Relaxed structures: P42/mnm IrO2(101) on Fm-3m Li2Te(111)

3 cells of IrO2(101) on 4 of Li2Te(111), with [010] along [10-1]; the film is strained by +2.6% and −3.3% in the plane and +0.2% along its normal. The learned potential PET-MAD placed the film on the substrate, for up to three pairs of terminations. DFT then relaxed up to 6 Å on each side of the interface, with the rest of the substrate held and the rest of the film rigid, and the same atoms of each slab alone.

The interface (30 Ir, 40 Li, 60 O and 20 Te atoms), relaxed in r2SCAN+rVV10:
150
Lattice="4.5849 0 0 0 15.8825 0 0 0 43.2" pbc="T T F"
Li 2.299 1.327 7.112
Li 0.007 5.297 7.112
Li 2.299 9.268 7.112
Li 0.007 13.238 7.112
Te 0.005 2.649 7.779
Te 2.297 6.619 7.779
Te 0.005 10.59 7.779
Te 2.297 14.561 7.779
Li 0.007 0.005 8.745
Li 2.3 3.975 8.745
Li 0.007 7.946 8.745
Li 2.3 11.917 8.745
Li 4.584 2.646 10.59
Li 2.292 6.617 10.59
Li 4.584 10.588 10.59
Li 2.292 14.558 10.59
Te 0 0 11.528
Te 2.292 3.971 11.528
Te 0 7.941 11.528
Te 2.292 11.912 11.528
Li 2.292 1.324 12.464
Li 0 5.294 12.464
Li 2.292 9.265 12.464
Li 0 13.236 12.464
Li 0 0 14.336
Li 2.292 3.971 14.336
Li 0 7.941 14.336
Li 2.292 11.912 14.336
Te 2.292 1.324 15.272
Te 0 5.294 15.272
Te 2.292 9.265 15.272
Te 0 13.236 15.272
Li 0 2.647 16.208
Li 2.292 6.618 16.208
Li 0 10.588 16.208
Li 2.292 14.559 16.208
Li 2.292 1.324 18.079
Li 0 5.294 18.079
Li 2.292 9.265 18.079
Li 0 13.236 18.079
Te 2.273 14.545 18.942
Te 2.363 6.592 18.984
Te 4.582 2.647 19.101
Te 4.541 10.618 19.057
Li 0.047 7.985 19.697
Li 2.268 3.966 19.871
Li 2.261 11.969 19.863
Li 4.583 15.836 20.055
Te 2.541 0.277 22.174
Li 4.498 2.256 22.167
Li 3.536 6.644 22.191
Te 1.437 8.189 22.151
Li 4.334 10.377 22.157
Te 2.334 3.906 22.834
Te 1.858 12.101 22.774
Li 3.932 13.916 22.878
Li 0.933 6.034 23.667
O 3.929 7.064 24.017
O 4.419 9.892 24.026
Li 1.022 0.702 24.096
O 4.236 1.937 24.093
Li 3.048 8.647 24.072
O 0.096 15.1 24.128
O 0.054 4.612 24.367
O 4.047 12.664 24.371
Ir 0.764 8.231 24.828
Ir 3.282 0.36 24.887
Ir 0.915 3.063 25.025
Ir 3.113 5.54 25.011
Ir 3.151 11.096 24.957
Ir 0.942 13.611 25.068
Li 0.823 10.515 25.536
O 1.622 6.66 25.701
O 2.277 9.386 25.695
O 1.781 1.424 25.755
O 2.429 14.679 25.756
O 2.312 4.048 25.928
O 1.776 12.075 25.932
O 4.058 0.227 26.826
O 0.029 2.833 26.844
O 0.014 8.145 26.79
O 4.069 10.783 26.815
O 3.947 5.569 26.902
O 0.124 13.539 26.921
Ir 0.908 1.246 27.607
Ir 0.87 6.556 27.585
Ir 3.169 9.181 27.59
Ir 3.205 14.524 27.608
Ir 3.185 3.899 27.659
Ir 0.906 11.882 27.693
O 2.352 2.285 28.414
O 1.724 4.946 28.416
O 2.333 7.584 28.39
O 1.741 10.246 28.413
O 2.365 12.912 28.43
O 1.74 15.533 28.402
O 0.058 1.063 29.407
O 4.035 3.71 29.432
O 0.069 6.37 29.411
O 4.024 9.001 29.394
O 0.047 11.651 29.443
O 4.017 14.311 29.423
Ir 3.186 2.097 30.201
Ir 0.895 4.745 30.201
Ir 3.186 7.391 30.201
Ir 0.895 10.039 30.201
Ir 3.186 12.685 30.201
Ir 0.895 15.333 30.201
O 2.348 0.486 30.988
O 1.733 3.133 30.986
O 2.348 5.78 30.988
O 1.733 8.427 30.986
O 2.348 11.074 30.988
O 1.733 13.722 30.986
O 4.009 1.902 32.006
O 0.072 4.549 32.007
O 4.009 7.196 32.006
O 0.072 9.843 32.007
O 4.009 12.49 32.006
O 0.072 15.137 32.007
Ir 3.205 0.268 32.794
Ir 0.875 2.916 32.795
Ir 3.205 5.562 32.794
Ir 0.875 8.21 32.795
Ir 3.205 10.856 32.794
Ir 0.875 13.504 32.795
O 1.691 1.261 33.522
O 2.393 3.906 33.52
O 1.691 6.555 33.522
O 2.393 9.2 33.52
O 1.691 11.85 33.522
O 2.393 14.494 33.52
O 4.028 0.016 34.601
O 0.049 2.663 34.6
O 4.028 5.31 34.601
O 0.049 7.957 34.6
O 4.028 10.604 34.601
O 0.049 13.251 34.6
Ir 1.004 1.002 35.341
Ir 3.076 3.651 35.34
Ir 1.004 6.297 35.341
Ir 3.076 8.945 35.34
Ir 1.004 11.591 35.341
Ir 3.076 14.239 35.34
O 2.357 2.096 36.12
O 1.722 4.743 36.123
O 2.357 7.39 36.12
O 1.722 10.037 36.123
O 2.357 12.684 36.12
O 1.722 15.331 36.123

The strained slab of P42/mnm IrO2(101) alone (30 Ir and 60 O atoms), relaxed in r2SCAN+rVV10:
90
Lattice="4.5849 0 0 0 15.8825 0 0 0 25.6" pbc="T T F"
O 4.058 2.044 6.92
O 0.048 4.691 6.92
O 4.058 7.338 6.92
O 0.048 9.985 6.92
O 4.058 12.632 6.919
O 0.048 15.28 6.92
Ir 3.297 0.515 7.673
Ir 0.809 3.163 7.672
Ir 3.297 5.809 7.672
Ir 0.809 8.457 7.672
Ir 3.296 11.104 7.672
Ir 0.809 13.751 7.672
O 1.764 1.52 8.41
O 2.342 4.168 8.41
O 1.764 6.815 8.41
O 2.342 9.462 8.41
O 1.764 12.109 8.41
O 2.342 14.756 8.41
O 4.01 0.249 9.483
O 0.097 2.897 9.483
O 4.01 5.544 9.483
O 0.097 8.191 9.483
O 4.01 10.838 9.483
O 0.097 13.485 9.483
Ir 0.927 1.267 10.213
Ir 3.179 3.914 10.213
Ir 0.927 6.562 10.213
Ir 3.179 9.209 10.213
Ir 0.927 11.856 10.213
Ir 3.179 14.503 10.213
O 2.367 2.295 11.01
O 1.74 4.943 11.011
O 2.366 7.59 11.01
O 1.741 10.237 11.011
O 2.366 12.884 11.01
O 1.74 15.531 11.011
O 0.074 1.059 12.019
O 4.033 3.706 12.019
O 0.074 6.353 12.019
O 4.033 9.001 12.019
O 0.074 11.648 12.019
O 4.033 14.295 12.019
Ir 3.199 2.088 12.798
Ir 0.908 4.736 12.799
Ir 3.199 7.382 12.798
Ir 0.908 10.03 12.799
Ir 3.199 12.676 12.798
Ir 0.908 15.324 12.799
O 2.361 0.476 13.585
O 1.746 3.124 13.584
O 2.361 5.771 13.585
O 1.746 8.418 13.584
O 2.361 11.065 13.585
O 1.746 13.712 13.584
O 4.022 1.893 14.604
O 0.084 4.54 14.605
O 4.022 7.187 14.604
O 0.084 9.834 14.605
O 4.022 12.481 14.604
O 0.084 15.128 14.605
Ir 3.217 0.259 15.392
Ir 0.888 2.906 15.392
Ir 3.217 5.553 15.392
Ir 0.888 8.201 15.392
Ir 3.217 10.847 15.392
Ir 0.888 13.495 15.392
O 1.703 1.252 16.119
O 2.405 3.897 16.117
O 1.703 6.546 16.119
O 2.405 9.191 16.117
O 1.703 11.84 16.119
O 2.405 14.485 16.117
O 4.041 0.007 17.198
O 0.062 2.654 17.197
O 4.041 5.301 17.198
O 0.062 7.948 17.197
O 4.041 10.595 17.198
O 0.062 13.242 17.197
Ir 1.017 0.993 17.938
Ir 3.089 3.642 17.938
Ir 1.017 6.287 17.938
Ir 3.089 8.936 17.938
Ir 1.017 11.582 17.938
Ir 3.089 14.23 17.938
O 2.37 2.087 18.717
O 1.735 4.734 18.72
O 2.37 7.381 18.717
O 1.735 10.028 18.72
O 2.37 12.675 18.717
O 1.735 15.322 18.72
